Relaxed structures: P63mc AlN(10-10) on Pn-3m Ag2O(100)

3 cells of AlN(10-10) on 2 of Ag2O(100), with [0001] along [010]; the film is strained by +1.6% and −4.9% in the plane and +1.1% along its normal. The learned potential PET-MAD placed the film on the substrate, for up to three pairs of terminations. DFT then relaxed up to 6 Å on each side of the interface, with the rest of the substrate held and the rest of the film rigid, and the same atoms of each slab alone.

The strained slab of P63mc AlN(10-10) alone (42 Al and 42 N atoms), relaxed in r2SCAN+rVV10:
84
Lattice="4.7286 0 0 0 9.4571 0 0 0 30.24" pbc="T T F"
N 3.31 2.695 6.543
N 3.31 5.847 6.543
N 3.31 9 6.543
Al 0.338 2.695 6.746
Al 0.338 5.847 6.746
Al 0.338 9 6.746
Al 2.828 1.119 7.346
Al 2.828 4.271 7.346
Al 2.828 7.423 7.346
N 0.959 1.119 7.432
N 0.959 4.271 7.433
N 0.959 7.424 7.432
N 3.299 1.119 9.233
N 3.299 4.271 9.233
N 3.299 7.424 9.233
Al 0.434 1.119 9.272
Al 0.434 4.271 9.272
Al 0.434 7.424 9.272
N 0.94 2.695 10.139
Al 2.817 2.695 10.125
N 0.939 5.848 10.139
Al 2.817 5.848 10.125
N 0.939 9 10.139
Al 2.817 9 10.125
Al 0.443 2.696 11.952
N 3.299 2.695 11.953
Al 0.443 5.848 11.952
N 3.299 5.848 11.953
Al 0.443 9.001 11.952
N 3.299 9 11.953
N 0.934 1.12 12.854
Al 2.807 1.119 12.855
N 0.934 4.272 12.854
Al 2.807 4.272 12.855
N 0.934 7.424 12.854
Al 2.807 7.424 12.855
Al 0.443 1.119 14.668
N 3.299 1.119 14.67
Al 0.443 4.272 14.668
N 3.299 4.271 14.67
Al 0.443 7.424 14.668
N 3.299 7.424 14.67
N 0.934 2.696 15.571
Al 2.807 2.696 15.572
N 0.934 5.848 15.571
Al 2.807 5.848 15.572
N 0.934 9.001 15.571
Al 2.807 9 15.572
Al 0.443 2.696 17.385
N 3.299 2.695 17.386
Al 0.443 5.848 17.385
N 3.299 5.848 17.386
Al 0.443 9.001 17.385
N 3.299 9 17.386
N 0.934 1.12 18.288
Al 2.807 1.119 18.289
N 0.934 4.272 18.288
Al 2.807 4.272 18.289
N 0.934 7.424 18.288
Al 2.807 7.424 18.289
Al 0.453 1.119 20.109
N 3.304 1.118 20.102
Al 0.453 4.272 20.109
N 3.304 4.271 20.102
Al 0.453 7.424 20.109
N 3.304 7.423 20.102
N 0.932 2.696 21.005
Al 2.797 2.695 20.963
N 0.932 5.848 21.005
Al 2.797 5.847 20.963
N 0.932 9 21.005
Al 2.797 8.999 20.963
N 3.319 2.694 22.81
N 3.319 5.846 22.81
N 3.319 8.999 22.81
Al 0.462 2.694 22.888
Al 0.462 5.847 22.888
Al 0.462 8.999 22.888
Al 2.699 1.118 23.489
Al 2.699 4.27 23.489
Al 2.699 7.423 23.489
N 0.942 1.118 23.695
N 0.942 4.271 23.695
N 0.942 7.423 23.695
